Relaxed structures from a DFT study of Ru at the coincidence interface of Cu(111) with N-terminated wurtzite AlN(000-1)

They can include metastable forms and reference structures, such as a clean host or a free molecule. Learned potentials proposed many of the starting structures, and made any amorphous part.

A periodic cell (Al36Cu88N36Ru, net moment 1.1 μB), relaxed in r2SCAN with the first 31 atoms held:
161
Lattice="8.849 2.1896 0 -6.3207 6.5687 0 0 0 24.7168" pbc="T T T"
N 1.268 1.197 20.802
N 4.221 1.946 20.802
N 7.165 2.668 20.793
N -0.849 3.388 20.788
N 2.096 4.128 20.802
N 5.052 4.867 20.788
N -2.939 5.585 20.788
N -0.002 6.317 20.793
N 2.95 7.044 20.793
Al 0.83 2.898 21.421
Al 3.788 3.657 21.421
Al -4.21 4.382 21.43
Al 6.73 4.368 21.43
Al -1.256 5.09 21.43
Al 1.677 5.837 21.444
Al -3.354 7.285 21.421
Al -0.411 8.023 21.444
Al 2.526 8.738 21.444
Cu -1.247 3.169 23.728
Cu 5.062 5.321 23.728
Cu -2.551 5.35 23.728
Cu -0.003 0.985 23.821
Cu 6.315 3.136 23.768
Cu 0.018 5.347 23.768
Cu 2.548 5.335 23.821
Cu -5.069 5.356 23.768
Cu -1.281 7.52 23.821
Cu 1.264 7.533 23.75
Cu 2.514 0.971 23.884
Cu 3.793 3.137 23.884
Cu 1.278 3.162 23.884
Cu -3.845 4.576 1.116
Cu -1.311 4.589 1.118
Cu 6.281 4.578 1.118
Cu -0.054 2.396 1.164
Cu 2.483 2.392 1.211
Cu 5.024 2.382 1.187
Cu 7.537 2.383 1.158
Cu 1.22 4.597 1.185
Cu 3.755 4.584 1.174
Cu -5.117 6.762 1.175
Cu -2.574 6.76 1.168
Cu -0.039 6.772 1.16
Cu 2.476 6.774 1.161
Cu -1.362 1.631 3.205
Cu 1.168 1.628 3.225
Cu 3.707 1.626 3.23
Cu 6.236 1.629 3.227
Cu -2.618 3.823 3.183
Cu -0.097 3.82 3.206
Cu 2.439 3.828 3.233
Cu 4.971 3.825 3.218
Cu -3.88 6.006 3.208
Cu -1.349 6.006 3.206
Cu 1.176 6.015 3.226
Cu 3.708 6.018 3.211
Cu 2.437 8.199 3.222
Cu -0.141 0.875 5.275
Cu 2.392 0.871 5.278
Cu -1.399 3.063 5.27
Cu 1.131 3.061 5.273
Cu 3.666 3.059 5.279
Cu 6.19 3.063 5.284
Cu -0.129 5.25 5.266
Cu -2.658 5.253 5.267
Cu 2.403 5.254 5.278
Cu 4.931 5.254 5.275
Cu -1.395 7.441 5.279
Cu 1.135 7.445 5.283
Cu 3.66 7.443 5.278
Cu -0.17 2.298 7.337
Cu 2.353 2.304 7.336
Cu 4.888 2.307 7.349
Cu 7.416 2.297 7.349
Cu -3.97 4.491 7.322
Cu -1.436 4.501 7.32
Cu 1.085 4.483 7.319
Cu 3.626 4.478 7.33
Cu 6.163 4.488 7.344
Cu -5.243 6.68 7.327
Cu -2.711 6.696 7.331
Cu -0.178 6.682 7.324
Cu 2.343 6.666 7.334
Cu -1.439 1.51 9.442
Cu 1.07 1.517 9.412
Cu 6.115 1.536 9.404
Cu 3.584 1.594 9.416
Cu -0.243 3.721 9.392
Cu -2.752 3.77 9.371
Cu 2.297 3.752 9.397
Cu 4.887 3.779 9.423
Cu -4.016 5.918 9.381
Cu -1.52 5.946 9.382
Cu 0.998 5.887 9.39
Cu 3.577 5.903 9.375
Cu 2.336 8.048 9.399
Cu -0.115 0.589 11.44
Cu 2.392 0.711 11.408
Cu -1.677 3 11.37
Cu 0.98 2.964 11.413
Cu 3.556 3.184 11.413
Cu -4.081 4.446 11.352
Cu -0.487 5.117 11.423
Cu 2.262 5.301 11.395
Cu 0.983 7.303 11.419
Cu -1.526 7.359 11.434
Ru 6.079 2.978 11.562
N -2.078 2.178 13.227
N 1.75 5.894 13.233
N 0.064 0.051 13.327
N 5.952 1.534 13.29
N 3.829 3.657 13.304
N -4.145 4.401 13.268
N -1.173 5.136 13.277
N -3.299 7.314 13.278
N 0.897 2.941 13.357
Al 5.084 4.891 13.829
Al -2.877 5.606 13.82
Al 3.03 7.099 13.822
Al 1.338 1.243 13.894
Al 4.243 1.974 13.908
Al 7.257 2.705 13.942
Al -0.79 3.42 13.864
Al 2.146 4.174 13.871
Al 0.069 6.361 13.868
N 1.314 1.232 15.799
N 4.251 1.959 15.797
N 7.204 2.697 15.813
N -0.818 3.413 15.769
N 2.141 4.165 15.779
N 5.093 4.876 15.753
N -2.902 5.61 15.752
N 0.046 6.354 15.766
N 2.991 7.075 15.753
Al 5.935 1.476 16.398
Al -2.083 2.211 16.391
Al 0.878 2.936 16.373
Al 3.825 3.67 16.378
Al -4.173 4.395 16.351
Al -1.225 5.125 16.361
Al 1.731 5.866 16.378
Al -6.271 6.58 16.385
Al -3.329 7.301 16.388
N -2.093 2.195 18.287
N 0.862 2.924 18.283
N 3.81 3.656 18.285
N -4.192 4.387 18.265
N -1.238 5.112 18.27
N 1.708 5.848 18.281
N -6.299 6.572 18.287
N -3.346 7.3 18.291
N -0.401 8.031 18.291
Al 1.285 1.218 18.89
Al 4.234 1.952 18.893
Al 7.184 2.68 18.889
Al -0.826 3.408 18.882
Al 2.121 4.142 18.889
Al 5.07 4.876 18.883
Al -2.925 5.594 18.88
Al 0.02 6.327 18.889
Al 2.973 7.059 18.887

A periodic cell (Al36Cu87N36Ru, net moment 2.2 μB), relaxed in r2SCAN with the first 31 atoms held:
160
Lattice="8.849 2.1896 0 -6.3207 6.5687 0 0 0 24.7168" pbc="T T T"
N 1.268 1.197 20.802
N 4.221 1.946 20.802
N 7.165 2.668 20.793
N -0.849 3.388 20.788
N 2.096 4.128 20.802
N 5.052 4.867 20.788
N -2.939 5.585 20.788
N -0.002 6.317 20.793
N 2.95 7.044 20.793
Al 0.83 2.898 21.421
Al 3.788 3.657 21.421
Al -4.21 4.382 21.43
Al 6.73 4.368 21.43
Al -1.256 5.09 21.43
Al 1.677 5.837 21.444
Al -3.354 7.285 21.421
Al -0.411 8.023 21.444
Al 2.526 8.738 21.444
Cu -1.247 3.169 23.728
Cu 5.062 5.321 23.728
Cu -2.551 5.35 23.728
Cu -0.003 0.985 23.821
Cu 6.315 3.136 23.768
Cu 0.018 5.347 23.768
Cu 2.548 5.335 23.821
Cu -5.069 5.356 23.768
Cu -1.281 7.52 23.821
Cu 1.264 7.533 23.75
Cu 2.514 0.971 23.884
Cu 3.793 3.137 23.884
Cu 1.278 3.162 23.884
Cu -3.801 4.606 1.117
Cu -1.267 4.62 1.118
Cu 6.327 4.608 1.117
Cu -0.01 2.426 1.167
Cu 2.528 2.422 1.213
Cu 5.07 2.414 1.186
Cu 7.583 2.413 1.16
Cu 1.265 4.627 1.183
Cu 3.801 4.615 1.173
Cu -5.073 6.794 1.181
Cu -2.529 6.792 1.169
Cu 0.007 6.803 1.16
Cu 2.523 6.805 1.161
Cu -1.276 1.688 3.21
Cu 1.252 1.689 3.227
Cu 3.796 1.686 3.234
Cu 6.323 1.684 3.227
Cu -2.533 3.879 3.181
Cu -0.012 3.88 3.207
Cu 2.529 3.886 3.234
Cu 5.059 3.885 3.219
Cu -3.794 6.065 3.209
Cu -1.263 6.064 3.208
Cu 1.266 6.071 3.225
Cu 3.796 6.076 3.215
Cu 2.523 8.256 3.224
Cu -0.01 0.959 5.277
Cu 2.512 0.964 5.276
Cu 3.795 3.146 5.291
Cu 6.317 3.144 5.284
Cu -1.273 3.153 5.269
Cu 1.261 3.158 5.271
Cu -5.058 5.344 5.284
Cu -2.536 5.337 5.265
Cu -0.001 5.337 5.271
Cu 2.538 5.343 5.285
Cu 5.06 5.341 5.28
Cu -1.266 7.524 5.28
Cu 1.268 7.525 5.283
Cu 0.014 2.415 7.306
Cu 2.515 2.423 7.345
Cu 7.597 2.409 7.338
Cu -3.812 4.596 7.341
Cu -1.282 4.624 7.319
Cu 1.269 4.615 7.332
Cu 3.801 4.584 7.348
Cu 6.329 4.59 7.339
Cu -2.562 6.816 7.31
Cu 0.007 6.808 7.323
Cu 2.523 6.782 7.348
Cu 5.063 2.407 7.362
Cu -5.067 6.788 7.355
Cu -0.031 3.885 9.322
Cu -1.293 6.178 9.311
Cu 1.292 1.649 9.44
Cu -1.185 1.667 9.38
Cu 3.797 1.74 9.425
Cu 6.371 1.743 9.434
Cu -2.554 3.851 9.378
Cu 2.48 3.868 9.437
Cu 5.096 3.887 9.447
Cu -3.789 6.018 9.417
Cu 3.743 6.006 9.407
Cu 1.195 6.065 9.445
Cu 2.548 8.184 9.427
Ru -1.259 4.842 11.34
Cu 0.063 0.77 11.423
Cu 2.668 0.822 11.418
Cu -2.199 2.406 11.411
Cu 0.884 3.149 11.414
Cu 3.793 3.291 11.419
Cu -3.88 4.446 11.404
Cu 2.394 5.369 11.436
Cu -1.159 7.575 11.414
Cu 1.256 7.506 11.526
N 8.814 2.196 13.242
N 1.718 5.846 13.245
N -0.428 7.973 13.231
N 0.84 2.921 13.339
N 3.792 3.629 13.318
N -4.204 4.377 13.302
N 6.723 4.369 13.315
N -1.257 5.08 13.319
N -3.385 7.29 13.334
Al 7.125 2.661 13.832
Al 2.97 7.073 13.836
Al 1.251 1.21 13.876
Al 4.213 1.927 13.873
Al -0.846 3.356 13.899
Al 2.114 4.128 13.878
Al 5.04 4.859 13.859
Al -2.963 5.595 13.877
Al 0.033 6.3 13.856
N 1.255 1.205 15.786
N 4.218 1.931 15.783
N 7.15 2.657 15.756
N -0.848 3.39 15.796
N 2.106 4.131 15.787
N 5.048 4.858 15.78
N -2.943 5.587 15.784
N 0.008 6.306 15.762
N 2.949 7.057 15.758
Al 0.843 2.91 16.383
Al 3.793 3.638 16.377
Al 6.729 4.36 16.37
Al -1.261 5.097 16.38
Al 1.695 5.835 16.375
Al 4.632 6.563 16.368
Al -3.375 7.289 16.376
Al -0.421 8.009 16.375
Al 2.516 8.75 16.371
N 0.843 2.908 18.291
N 3.79 3.639 18.288
N 6.736 4.364 18.28
N -1.26 5.098 18.283
N 1.688 5.832 18.282
N 4.633 6.564 18.278
N -3.371 7.29 18.287
N -0.421 8.013 18.282
N 2.523 8.749 18.281
Al 1.262 1.203 18.887
Al 4.216 1.937 18.887
Al 7.16 2.664 18.885
Al -0.848 3.39 18.877
Al 2.104 4.128 18.888
Al 5.053 4.861 18.876
Al -2.946 5.585 18.877
Al 0.003 6.314 18.886
Al 2.95 7.049 18.884

A slab (Al36Cu88N36Ru, net moment 3.8 μB), relaxed in r2SCAN with the first 31 atoms held:
161
Lattice="8.849 2.1896 0 -6.3207 6.5687 0 0 0 35.87" pbc="T T F"
N 1.267 1.196 14.029
N 4.219 1.945 14.029
N 7.164 2.667 14.021
N -0.851 3.387 14.015
N 2.095 4.127 14.029
N 5.051 4.865 14.015
N -2.94 5.584 14.015
N -0.003 6.316 14.021
N 2.949 7.043 14.021
Al 0.829 2.896 14.648
Al 3.787 3.656 14.648
Al -3.355 7.284 14.648
Al -4.211 4.38 14.658
Al 6.729 4.367 14.658
Al -1.257 5.089 14.658
Al 1.676 5.836 14.672
Al -0.412 8.021 14.672
Al 2.525 8.737 14.672
Cu -0.004 0.984 17.049
Cu 6.314 3.134 16.995
Cu -1.249 3.168 16.955
Cu -2.552 5.348 16.955
Cu 0.017 5.346 16.995
Cu 2.546 5.334 17.049
Cu 5.061 5.319 16.955
Cu -5.071 5.355 16.995
Cu -1.282 7.519 17.049
Cu 1.263 7.531 16.978
Cu 2.513 0.97 17.111
Cu 3.792 3.136 17.111
Cu 1.276 3.161 17.111
Ru -4.567 6.141 5.389
N 3.774 3.651 6.503
N -4.285 4.501 6.5
N -6.194 6.485 6.499
N -3.471 7.194 6.477
N -0.413 8.002 6.501
N 0.832 2.88 6.556
N -1.295 5.091 6.558
N -2.1 2.188 6.672
N 1.664 5.809 6.787
Al 4.26 1.982 6.922
Al 7.171 2.599 6.944
Al 4.988 4.869 6.945
Al -0.785 3.452 7.038
Al 2.107 4.037 7.016
Al -0.09 6.322 7.014
Al 1.194 1.309 7.225
Al -2.851 5.513 7.225
Al 2.914 7.013 7.288
N 4.19 1.915 8.927
N 7.199 2.667 8.929
N 5.058 4.893 8.93
N -0.845 3.393 9.02
N 2.1 4.131 9.013
N 0.006 6.31 9.011
N 1.267 1.19 9.078
N -2.965 5.59 9.078
N 2.947 7.045 9.126
Al 3.797 3.637 9.503
Al 6.74 4.368 9.537
Al -0.424 8.024 9.502
Al 2.965 0.736 9.633
Al 0.837 2.926 9.596
Al -1.246 5.092 9.591
Al 1.662 5.806 9.624
Al 8.832 2.189 9.652
Al 4.643 6.544 9.65
N 0.842 2.907 11.522
N 3.797 3.64 11.473
N 6.732 4.362 11.48
N -1.262 5.097 11.514
N 1.681 5.825 11.535
N 4.638 6.555 11.541
N -3.366 7.294 11.537
N -0.423 8.025 11.469
N 2.52 8.753 11.544
Al 1.264 1.209 12.114
Al 4.226 1.948 12.092
Al 7.147 2.668 12.098
Al -0.852 3.388 12.084
Al 2.112 4.121 12.095
Al 5.055 4.845 12.093
Al -2.94 5.585 12.104
Al -0.006 6.324 12.091
Al 2.944 7.042 12.11
Cu -0.009 2.426 19.12
Cu 5.068 2.409 19.133
Cu 7.581 2.412 19.109
Cu -3.803 4.605 19.063
Cu -1.267 4.618 19.063
Cu 1.264 4.627 19.133
Cu 3.799 4.612 19.121
Cu 6.326 4.604 19.063
Cu -5.075 6.793 19.132
Cu -2.533 6.79 19.121
Cu 0.005 6.802 19.11
Cu 2.52 6.804 19.11
Cu 2.526 2.42 19.165
Cu -2.535 3.874 21.125
Cu -1.278 1.681 21.159
Cu 1.25 1.683 21.188
Cu 3.792 1.68 21.189
Cu 6.319 1.68 21.183
Cu -0.012 3.879 21.164
Cu 2.523 3.882 21.189
Cu 5.056 3.876 21.165
Cu -3.8 6.058 21.164
Cu -1.264 6.059 21.16
Cu 1.259 6.071 21.183
Cu 3.787 6.072 21.16
Cu 2.516 8.252 21.183
Cu -0.017 0.952 23.242
Cu 2.514 0.951 23.24
Cu -1.278 3.143 23.21
Cu 3.789 3.141 23.239
Cu 6.312 3.139 23.241
Cu 1.255 3.15 23.239
Cu -5.071 5.336 23.242
Cu -2.535 5.33 23.212
Cu -0.005 5.337 23.242
Cu 2.522 5.343 23.242
Cu 5.049 5.338 23.211
Cu -1.267 7.516 23.243
Cu 1.255 7.523 23.258
Cu -0.013 2.412 25.277
Cu 2.516 2.409 25.297
Cu 5.053 2.401 25.312
Cu 7.575 2.397 25.327
Cu -3.801 4.602 25.274
Cu -1.275 4.594 25.273
Cu 1.254 4.612 25.314
Cu 3.784 4.6 25.277
Cu 6.305 4.6 25.271
Cu -5.079 6.784 25.314
Cu -2.542 6.785 25.28
Cu -0.004 6.796 25.33
Cu 2.505 6.793 25.329
Cu -1.299 1.677 27.309
Cu 1.234 1.681 27.338
Cu 3.786 1.656 27.339
Cu -2.539 3.863 27.328
Cu -0.015 3.853 27.346
Cu 2.532 3.88 27.339
Cu 5.037 3.875 27.346
Cu -1.266 6.032 27.315
Cu 3.793 6.074 27.311
Cu -3.792 6.055 27.353
Cu 6.302 1.708 27.455
Cu 1.227 6.034 27.459
Cu 2.547 8.235 27.457
Cu 2.438 0.939 29.336
Cu -0.146 1.123 29.327
Cu 3.834 3.079 29.335
Cu 1.279 3.217 29.336
Cu -3.826 4.575 29.308
Cu -1.266 4.609 29.309
Cu 6.329 4.567 29.308
Cu 2.73 5.359 29.328
Cu -1.357 7.316 29.328
Cu 1.25 7.52 29.381

A slab (Al36Cu87N36Ru, net moment 6 μB), relaxed in r2SCAN with the first 31 atoms held:
160
Lattice="8.849 2.1896 0 -6.3207 6.5687 0 0 0 35.87" pbc="T T F"
N 1.267 1.196 14.029
N 4.219 1.945 14.029
N 7.164 2.667 14.021
N -0.851 3.387 14.015
N 2.095 4.127 14.029
N 5.051 4.865 14.015
N -2.94 5.584 14.015
N -0.003 6.316 14.021
N 2.949 7.043 14.021
Al 0.829 2.896 14.648
Al 3.787 3.656 14.648
Al -3.355 7.284 14.648
Al -4.211 4.38 14.658
Al 6.729 4.367 14.658
Al -1.257 5.089 14.658
Al 1.676 5.836 14.672
Al -0.412 8.021 14.672
Al 2.525 8.737 14.672
Cu -0.004 0.984 17.049
Cu 6.314 3.134 16.995
Cu -1.249 3.168 16.955
Cu -2.552 5.348 16.955
Cu 0.017 5.346 16.995
Cu 2.546 5.334 17.049
Cu 5.061 5.319 16.955
Cu -5.071 5.355 16.995
Cu -1.282 7.519 17.049
Cu 1.263 7.531 16.978
Cu 2.513 0.97 17.111
Cu 3.792 3.136 17.111
Cu 1.276 3.161 17.111
N 0.842 2.909 6.502
N 4.634 6.559 6.502
N -0.423 8.018 6.501
N 3.791 3.639 6.729
N 6.741 4.369 6.729
N -1.265 5.098 6.729
N 1.684 5.828 6.728
N -3.372 7.288 6.729
N 2.527 8.748 6.728
Al 1.244 1.284 7.069
Al 4.29 1.914 7.068
Al 7.104 2.61 7.066
Al -0.767 3.373 7.067
Al 2.048 4.07 7.069
Al 5.036 4.933 7.067
Al -3.008 5.53 7.067
Al -0.02 6.393 7.066
Al 3.025 7.023 7.066
N 1.265 1.201 9.017
N 4.208 1.938 9.017
N 7.166 2.669 9.015
N -0.848 3.396 9.016
N 2.109 4.129 9.018
N 5.055 4.851 9.016
N -2.947 5.59 9.016
N 0.001 6.31 9.015
N 2.943 7.047 9.015
Al 0.842 2.908 9.585
Al 3.79 3.639 9.596
Al 6.74 4.368 9.592
Al -1.264 5.098 9.592
Al 1.685 5.829 9.594
Al 4.634 6.56 9.58
Al -3.372 7.289 9.596
Al -0.423 8.018 9.583
Al 2.527 8.748 9.594
N 0.842 2.907 11.512
N 3.789 3.64 11.519
N 6.738 4.367 11.511
N -1.262 5.097 11.511
N 1.685 5.829 11.515
N 4.634 6.562 11.505
N -3.37 7.29 11.519
N -0.423 8.017 11.508
N 2.526 8.749 11.515
Al 1.263 1.203 12.104
Al 4.216 1.938 12.104
Al 7.161 2.665 12.1
Al -0.847 3.392 12.094
Al 2.102 4.127 12.104
Al 5.054 4.86 12.094
Al -2.947 5.584 12.094
Al 0 6.315 12.099
Al 2.949 7.046 12.1
Cu -0.012 2.423 19.119
Cu 5.067 2.409 19.134
Cu 7.58 2.412 19.11
Cu -3.804 4.603 19.066
Cu -1.27 4.616 19.063
Cu 1.261 4.625 19.131
Cu 3.798 4.611 19.121
Cu 6.324 4.603 19.064
Cu -5.076 6.789 19.133
Cu -2.533 6.789 19.117
Cu 0.004 6.801 19.109
Cu 2.519 6.803 19.11
Cu 2.523 2.42 19.16
Cu -2.538 3.873 21.132
Cu -1.279 1.682 21.164
Cu 1.248 1.682 21.186
Cu 3.786 1.683 21.183
Cu 6.316 1.679 21.181
Cu -0.015 3.875 21.161
Cu 2.519 3.884 21.186
Cu 5.055 3.877 21.167
Cu -3.796 6.06 21.165
Cu -1.268 6.057 21.156
Cu 1.257 6.07 21.181
Cu 3.787 6.073 21.164
Cu 2.516 8.252 21.183
Cu -0.017 0.95 23.247
Cu 2.511 0.951 23.239
Cu -1.279 3.141 23.222
Cu 1.248 3.15 23.236
Cu 3.781 3.147 23.233
Cu 6.31 3.136 23.24
Cu -5.064 5.337 23.241
Cu -2.538 5.324 23.222
Cu -0.012 5.33 23.228
Cu 2.523 5.341 23.243
Cu 5.049 5.334 23.226
Cu -1.279 7.514 23.228
Cu 1.255 7.521 23.252
Cu -0.015 2.402 25.294
Cu 2.505 2.408 25.288
Cu 5.036 2.405 25.288
Cu 7.577 2.4 25.319
Cu -3.801 4.591 25.299
Cu -1.277 4.592 25.285
Cu 1.248 4.607 25.3
Cu 3.785 4.606 25.296
Cu 6.317 4.59 25.293
Cu -5.075 6.783 25.32
Cu -2.553 6.776 25.282
Cu -0.025 6.792 25.289
Cu 2.53 6.796 25.316
Cu 3.774 1.665 27.319
Cu -0.02 3.825 27.345
Cu 2.534 3.849 27.331
Cu -2.546 3.856 27.341
Cu 5.042 3.867 27.327
Cu -1.301 6.047 27.339
Cu -1.252 1.648 27.383
Cu 1.234 1.65 27.382
Cu 6.319 1.69 27.376
Cu -3.837 6.04 27.38
Ru 1.247 6.086 27.435
Cu 3.788 6.095 27.412
Cu 2.519 8.261 27.449
Cu 2.576 0.969 29.334
Cu 6.258 3.153 29.337
Cu -1.269 7.487 29.35
Cu -1.298 3.128 29.368
Cu 1.257 3.116 29.359
Cu 3.793 3.112 29.394
Cu 2.536 5.24 29.395
Cu -2.534 5.306 29.364
Cu -0.046 5.267 29.407
Cu 5.054 5.297 29.374

A slab (Al36Cu88N36, net moment 5.9 μB), relaxed in r2SCAN with the first 31 atoms held:
160
Lattice="8.849 2.1896 0 -6.3207 6.5687 0 0 0 35.87" pbc="T T F"
N 1.267 1.196 14.029
N 4.219 1.945 14.029
N 7.164 2.667 14.021
N -0.851 3.387 14.015
N 2.095 4.127 14.029
N 5.051 4.865 14.015
N -2.94 5.584 14.015
N -0.003 6.316 14.021
N 2.949 7.043 14.021
Al 0.829 2.896 14.648
Al 3.787 3.656 14.648
Al -3.355 7.284 14.648
Al -4.211 4.38 14.658
Al 6.729 4.367 14.658
Al -1.257 5.089 14.658
Al 1.676 5.836 14.672
Al -0.412 8.021 14.672
Al 2.525 8.737 14.672
Cu -0.004 0.984 17.049
Cu 6.314 3.134 16.995
Cu -1.249 3.168 16.955
Cu -2.552 5.348 16.955
Cu 0.017 5.346 16.995
Cu 2.546 5.334 17.049
Cu 5.061 5.319 16.955
Cu -5.071 5.355 16.995
Cu -1.282 7.519 17.049
Cu 1.263 7.531 16.978
Cu 2.513 0.97 17.111
Cu 3.792 3.136 17.111
Cu 1.276 3.161 17.111
N 0.842 2.909 6.502
N 4.634 6.559 6.502
N -0.423 8.018 6.501
N 3.791 3.639 6.73
N 6.741 4.369 6.729
N -1.265 5.098 6.729
N 1.684 5.828 6.728
N -3.372 7.289 6.73
N 2.527 8.749 6.728
Al 1.244 1.284 7.069
Al 4.29 1.914 7.069
Al 7.104 2.61 7.066
Al -0.767 3.373 7.067
Al 2.047 4.07 7.069
Al 5.035 4.933 7.067
Al -3.009 5.53 7.067
Al -0.02 6.393 7.066
Al 3.025 7.023 7.066
N 1.265 1.201 9.018
N 4.208 1.938 9.018
N 7.166 2.669 9.015
N -0.848 3.396 9.016
N 2.109 4.129 9.018
N 5.055 4.851 9.016
N -2.947 5.59 9.016
N 0.001 6.311 9.015
N 2.943 7.047 9.015
Al 0.842 2.908 9.585
Al 3.79 3.639 9.596
Al 6.74 4.368 9.592
Al -1.264 5.098 9.592
Al 1.685 5.829 9.594
Al 4.634 6.56 9.58
Al -3.372 7.289 9.596
Al -0.423 8.018 9.583
Al 2.527 8.748 9.594
N 0.842 2.907 11.512
N 3.789 3.64 11.519
N 6.738 4.367 11.512
N -1.263 5.097 11.512
N 1.685 5.829 11.515
N 4.634 6.562 11.505
N -3.37 7.29 11.519
N -0.423 8.017 11.508
N 2.526 8.749 11.515
Al 1.263 1.203 12.104
Al 4.216 1.938 12.104
Al 7.161 2.665 12.1
Al -0.847 3.392 12.094
Al 2.102 4.127 12.104
Al 5.054 4.86 12.094
Al -2.947 5.584 12.094
Al -0.001 6.315 12.099
Al 2.949 7.046 12.1
Cu -0.012 2.423 19.119
Cu 5.068 2.408 19.133
Cu 7.58 2.409 19.11
Cu -3.803 4.602 19.065
Cu -1.269 4.615 19.063
Cu 1.263 4.624 19.133
Cu 3.799 4.611 19.121
Cu 6.325 4.603 19.066
Cu -5.075 6.79 19.134
Cu -2.532 6.788 19.12
Cu 0.005 6.799 19.11
Cu 2.52 6.802 19.111
Cu 2.525 2.419 19.162
Cu -2.534 3.871 21.132
Cu -1.277 1.678 21.163
Cu 1.251 1.68 21.188
Cu 3.789 1.678 21.186
Cu 6.318 1.676 21.183
Cu -0.014 3.873 21.163
Cu 2.522 3.882 21.188
Cu 5.056 3.874 21.166
Cu -3.798 6.056 21.167
Cu -1.266 6.054 21.159
Cu 1.259 6.067 21.184
Cu 3.789 6.07 21.164
Cu 2.517 8.249 21.183
Cu -0.015 0.947 23.247
Cu 2.514 0.947 23.244
Cu -1.276 3.136 23.22
Cu 1.252 3.144 23.235
Cu 3.785 3.141 23.236
Cu 6.311 3.133 23.24
Cu -5.067 5.332 23.245
Cu -2.537 5.321 23.222
Cu -0.009 5.328 23.231
Cu 2.525 5.338 23.246
Cu 5.052 5.33 23.221
Cu -1.275 7.509 23.235
Cu 1.256 7.519 23.255
Cu -0.011 2.403 25.295
Cu 2.508 2.405 25.295
Cu 5.044 2.393 25.293
Cu 7.577 2.401 25.322
Cu -3.807 4.59 25.293
Cu -1.276 4.59 25.286
Cu 1.252 4.604 25.295
Cu 3.787 4.599 25.293
Cu 6.317 4.589 25.287
Cu -5.075 6.779 25.32
Cu -2.549 6.771 25.291
Cu -0.013 6.783 25.302
Cu 2.516 6.79 25.326
Cu 3.776 1.664 27.323
Cu -0.007 3.845 27.332
Cu -2.551 3.859 27.329
Cu 2.519 3.861 27.325
Cu 5.047 3.853 27.322
Cu -1.268 6.052 27.332
Cu -1.249 1.647 27.381
Cu 1.229 1.642 27.38
Cu 6.341 1.659 27.38
Cu -3.838 6.032 27.381
Cu 1.256 6.082 27.389
Cu 3.77 6.08 27.383
Cu 2.515 8.238 27.43
Cu 2.572 0.968 29.328
Cu -1.289 3.139 29.348
Cu 1.253 3.128 29.348
Cu 6.254 3.155 29.328
Cu -2.52 5.316 29.348
Cu 2.52 5.25 29.334
Cu 5.048 5.313 29.347
Cu -1.278 7.5 29.347
Cu 3.782 3.123 29.39
Cu -0.021 5.291 29.354
